Relaxed structures: KMgScN2

One point defect at a time was put into KMgScN2: Mg vacancy; K vacancy; Sc-on-K antisite. The perfect cell has 40 atoms. Its lattice was held, and the atoms relaxed.

KMgScN2 (P-4m2), relaxed in r2SCAN:
{"group": "P-4m2", "cell": {"a": 3.911, "c": 6.252}, "sites": [["K", "1d", 0, 0, 0.5], ["Mg", "1a", 0, 0, 0], ["N", "2g", 0, 0.5, 0.1325], ["Sc", "1b", 0.5, 0.5, 0]]}

KMgScN2 (P-4m2), relaxed in r2SCAN+D3(BJ):
{"group": "P-4m2", "cell": {"a": 3.894, "c": 6.181}, "sites": [["K", "1d", 0, 0, 0.5], ["Mg", "1a", 0, 0, 0], ["N", "2g", 0, 0.5, 0.1347], ["Sc", "1b", 0.5, 0.5, 0]]}

A neutral Mg vacancy in KMgScN2 (P-4m2), 40-atom cell, spin-polarized, relaxed in r2SCAN:
{"group": "I-42m", "cell": {"a": 11.062, "c": 12.503}, "sites": [["K", "4d", 0, 0.5, 0.25], ["K", "4e", 0, 0, 0.2261], ["K", "8i", 0.2483, 0.2483, 0.2525], ["Mg", "2b", 0, 0, 0.5], ["Mg", "4c", 0, 0.5, 0], ["Mg", "8i", 0.248, 0.248, 0.503], ["N", "8i", 0.1252, 0.1252, 0.4355], ["N", "8i", 0.1338, 0.1338, 0.9261], ["N", "16j", 0.1236, 0.3734, 0.0659], ["Sc", "8f", 0, 0.2417, 0], ["Sc", "8g", 0, 0.2502, 0.5]]}

A neutral Mg vacancy in KMgScN2 (P-4m2), 40-atom cell, spin-polarized, relaxed in PBEsol:
{"group": "I-42m", "cell": {"a": 11.024, "c": 12.409}, "sites": [["K", "4d", 0, 0.5, 0.25], ["K", "4e", 0, 0, 0.2205], ["K", "8i", 0.2494, 0.2494, 0.2519], ["Mg", "2b", 0, 0, 0.5], ["Mg", "4c", 0, 0.5, 0], ["Mg", "8i", 0.2484, 0.2484, 0.5016], ["N", "8i", 0.1251, 0.1251, 0.4347], ["N", "8i", 0.1334, 0.1334, 0.9266], ["N", "16j", 0.1238, 0.3738, 0.0667], ["Sc", "8f", 0, 0.2406, 0], ["Sc", "8g", 0, 0.2503, 0.5]]}

A neutral Mg vacancy in KMgScN2 (P-4m2), 40-atom cell, spin-polarized, relaxed in r2SCAN+D3(BJ):
{"group": "I-42m", "cell": {"a": 11.015, "c": 12.361}, "sites": [["K", "4d", 0, 0.5, 0.25], ["K", "4e", 0, 0, 0.2283], ["K", "8i", 0.248, 0.248, 0.2516], ["Mg", "2b", 0, 0, 0.5], ["Mg", "4c", 0, 0.5, 0], ["Mg", "8i", 0.248, 0.248, 0.5022], ["N", "8i", 0.125, 0.125, 0.4339], ["N", "8i", 0.1336, 0.1336, 0.9246], ["N", "16j", 0.1237, 0.3733, 0.0667], ["Sc", "8f", 0, 0.2413, 0], ["Sc", "8g", 0, 0.2501, 0.5]]}
